Relaxed structures from a DFT study of the Σ21 (541)[-111] symmetric tilt grain boundary in bcc Nb

They can include metastable forms and reference structures, such as a clean host or a free molecule. Learned potentials proposed many of the starting structures, and made any amorphous part.

One form of the boundary (Nb52), relaxed in r2SCAN:
{"group": "P2_1/c", "cell": {"a": 2.861, "b": 26.688, "c": 12.687, "beta": 103.03}, "sites": [["Nb", "4e", 0.0039, 0.0971, 0.3225], ["Nb", "4e", 0.0682, 0.2339, 0.8396], ["Nb", "4e", 0.0699, 0.073, 0.7464], ["Nb", "4e", 0.1387, 0.6463, 0.6046], ["Nb", "4e", 0.1694, 0.6801, 0.0434], ["Nb", "4e", 0.1907, 0.0231, 0.179], ["Nb", "4e", 0.2596, 0.5057, 0.1069], ["Nb", "4e", 0.2956, 0.1888, 0.2421], ["Nb", "4e", 0.3382, 0.7294, 0.443], ["Nb", "4e", 0.3383, 0.1734, 0.6702], ["Nb", "4e", 0.378, 0.5499, 0.5384], ["Nb", "4e", 0.4461, 0.1201, 0.1053], ["Nb", "4e", 0.4482, 0.5882, 0.9621]]}

One form of the boundary (Nb54), relaxed in r2SCAN:
{"group": "P2_1", "cell": {"a": 2.861, "b": 27.72, "c": 12.36, "beta": 90.0}, "sites": [["Nb", "2a", 0.1434, 0.7687, 0.2942], ["Nb", "2a", 0.1486, 0.3219, 0.1204], ["Nb", "2a", 0.1558, 0.4334, 0.4312], ["Nb", "2a", 0.1605, 0.688, 0.6402], ["Nb", "2a", 0.1606, 0.1043, 0.4295], ["Nb", "2a", 0.1638, 0.8499, 0.6386], ["Nb", "2a", 0.1638, 0.532, 0.7222], ["Nb", "2a", 0.1654, 0.5953, 0.3507], ["Nb", "2a", 0.1656, 0.6532, 0.0113], ["Nb", "2a", 0.1656, 0.4836, 0.068], ["Nb", "2a", 0.166, 0.2161, 0.1219], ["Nb", "2a", 0.1668, 0.2689, 0.4959], ["Nb", "2a", 0.1711, 0.9422, 0.349], ["Nb", "2a", 0.1721, 0.0057, 0.7205], ["Nb", "2a", 0.1759, 0.0547, 0.0661], ["Nb", "2a", 0.18, 0.8856, 0.01], ["Nb", "2a", 0.1803, 0.3598, 0.7908], ["Nb", "2a", 0.1852, 0.1776, 0.7888], ["Nb", "2a", 0.4393, 0.7684, 0.0814], ["Nb", "2a", 0.491, 0.4138, 0.2052], ["Nb", "2a", 0.4936, 0.458, 0.8595], ["Nb", "2a", 0.4962, 0.7693, 0.7192], ["Nb", "2a", 0.4971, 0.5188, 0.5009], ["Nb", "2a", 0.4971, 0.58, 0.142], ["Nb", "2a", 0.4974, 0.6827, 0.4189], ["Nb", "2a", 0.4996, 0.8549, 0.4174], ["Nb", "2a", 0.4998, 0.624, 0.7964]]}

One form of the boundary (Nb52), relaxed in r2SCAN:
{"group": "P2_1", "cell": {"a": 2.861, "b": 26.689, "c": 12.36, "beta": 90.0}, "sites": [["Nb", "2a", 0.0026, 0.7379, 0.0888], ["Nb", "2a", 0.0101, 0.6587, 0.4483], ["Nb", "2a", 0.0265, 0.3284, 0.5971], ["Nb", "2a", 0.0277, 0.4962, 0.5286], ["Nb", "2a", 0.0349, 0.6027, 0.8158], ["Nb", "2a", 0.0406, 0.4254, 0.8873], ["Nb", "2a", 0.0604, 0.5507, 0.1623], ["Nb", "2a", 0.069, 0.3806, 0.2276], ["Nb", "2a", 0.1244, 0.7748, 0.7979], ["Nb", "2a", 0.2709, 0.9477, 0.9112], ["Nb", "2a", 0.2736, 0.1256, 0.9732], ["Nb", "2a", 0.2813, 0.1825, 0.3173], ["Nb", "2a", 0.2852, 0.9087, 0.5441], ["Nb", "2a", 0.2964, 0.0704, 0.6215], ["Nb", "2a", 0.3009, 0.7436, 0.52], ["Nb", "2a", 0.3018, 0.8301, 0.191], ["Nb", "2a", 0.3055, 0.0086, 0.2534], ["Nb", "2a", 0.3362, 0.24, 0.699], ["Nb", "2a", 0.3556, 0.3205, 0.3804], ["Nb", "2a", 0.3581, 0.4167, 0.6789], ["Nb", "2a", 0.3649, 0.5866, 0.6023], ["Nb", "2a", 0.3679, 0.6498, 0.229], ["Nb", "2a", 0.3808, 0.5247, 0.9554], ["Nb", "2a", 0.387, 0.4773, 0.3027], ["Nb", "2a", 0.4084, 0.3367, 0.0198], ["Nb", "2a", 0.4243, 0.6983, 0.8993]]}

The cleaved cell (Nb52, net moment 0.6 μB), relaxed in r2SCAN:
52
Lattice="2.8609 0 0 0 12.3603 0 0 0 39.6884" pbc="T T F"
Nb 1.719 5.149 7.042
Nb 2.679 2.633 7.451
Nb 0.689 0.048 7.949
Nb 1.583 9.801 8.341
Nb 2.619 7.062 8.778
Nb 0.766 4.404 9.421
Nb 1.704 1.754 9.94
Nb 2.607 11.489 10.388
Nb 0.651 8.854 10.772
Nb 1.639 6.204 11.356
Nb 2.67 3.515 11.952
Nb 0.752 0.849 12.498
Nb 1.664 10.631 12.941
Nb 2.557 8.014 13.318
Nb 0.705 5.302 13.848
Nb 1.708 2.581 14.536
Nb 2.637 12.288 15.088
Nb 0.631 9.743 15.505
Nb 1.596 7.087 15.774
Nb 2.604 4.381 16.403
Nb 0.82 1.774 17.068
Nb 1.634 11.351 17.789
Nb 2.478 8.723 17.985
Nb 0.541 6.078 18.221
Nb 1.828 3.789 19.316
Nb 0.044 1.087 19.399
Nb 1.474 7.267 20.289
Nb 0.397 9.969 20.373
Nb 1.972 12.258 21.467
Nb 1.048 2.543 21.704
Nb 0.203 5.171 21.899
Nb 2.25 7.954 22.621
Nb 1.174 10.561 23.285
Nb 0.166 0.907 23.915
Nb 2.062 3.563 24.183
Nb 1.207 6.108 24.6
Nb 0.278 8.761 25.153
Nb 2.136 11.482 25.84
Nb 1.126 1.834 26.37
Nb 0.234 4.45 26.747
Nb 2.183 7.029 27.191
Nb 1.239 9.695 27.737
Nb 0.209 0.024 28.332
Nb 2.081 2.674 28.917
Nb 1.177 5.309 29.301
Nb 0.273 7.935 29.749
Nb 2.196 10.584 30.267
Nb 1.189 0.882 30.91
Nb 0.152 3.621 31.347
Nb 2.12 6.228 31.74
Nb 1.249 8.813 32.238
Nb 0.289 11.33 32.646
